Relaxed point defects in Sr2MgCdAs2Se (R3m)

Each is one defect in a periodic cell, named by the atoms that it adds and removes. Nearby atoms may have rearranged, and its site needn't be the most stable one. Unless it was free, the lattice is the bulk crystal's, which may come from another functional.

One Se vacancy (As18Cd9Mg9Se8Sr18), relaxed in r2SCAN:
62
Lattice="-2.2209 -6.4113 11.0504 -2.2209 1.2823 -22.1008 15.5466 6.4113 -11.0504" pbc="T T T"
Cd 8.885 5.129 -26.663
As 6.665 3.846 -25.81
As 11.105 3.847 -25.804
Sr 4.444 2.564 -23.912
Sr 8.884 2.564 -23.915
Se 8.888 5.125 -22.1
Sr 6.664 3.846 -20.298
Sr 11.105 3.849 -20.297
As 4.441 2.566 -18.376
As 8.886 2.563 -18.384
Mg 2.221 1.284 -17.512
Mg 6.663 1.284 -17.516
Mg 11.105 1.282 -17.526
Mg 13.327 5.129 -17.513
Cd -2.22 -1.283 -15.613
Cd 2.219 -1.281 -15.604
Cd 4.443 2.566 -15.609
Cd 8.886 2.563 -15.615
As -0.003 -2.569 -14.752
As 2.223 1.287 -14.752
As 6.664 1.281 -14.761
As 11.107 1.281 -14.763
As 13.326 5.129 -14.754
Sr -2.22 -3.846 -12.864
Sr 0.001 0 -12.862
Sr 4.444 -0.002 -12.862
Sr 8.885 0 -12.863
Sr 11.105 3.846 -12.863
Se -2.223 -1.287 -11.051
Se 2.222 -1.283 -11.049
Se 8.883 2.565 -11.05
Sr 0 -2.564 -9.248
Sr 2.221 1.282 -9.248
Sr 6.661 1.284 -9.248
Sr 11.106 1.282 -9.248
Sr 13.325 5.128 -9.246
As -2.223 -3.848 -7.331
As -0.001 0.001 -7.322
As 4.44 0 -7.325
As 8.883 -0.004 -7.331
As 11.108 3.85 -7.331
Mg 2.219 -1.281 -6.462
Mg 6.661 -1.283 -6.465
Mg 8.884 2.564 -6.466
Mg 13.326 2.564 -6.463
Cd -2.22 -3.847 -4.563
Cd 4.442 -0.002 -4.558
Cd 8.884 -0.001 -4.562
Cd 0 0 -4.55
As 2.221 -1.282 -3.699
As 6.664 -1.283 -3.71
Sr 0 -2.566 -1.814
Sr 4.442 -2.565 -1.812
Se -2.218 -3.843 0
Se 2.217 -3.843 -0.001
Se 4.436 0.001 -0.001
Se 8.889 -0.001 0.001
Sr 2.221 -1.282 1.805
Sr 6.661 -1.281 1.802
As 0 -2.563 3.72
As 4.439 -2.563 3.725
Mg 2.22 -3.848 4.589
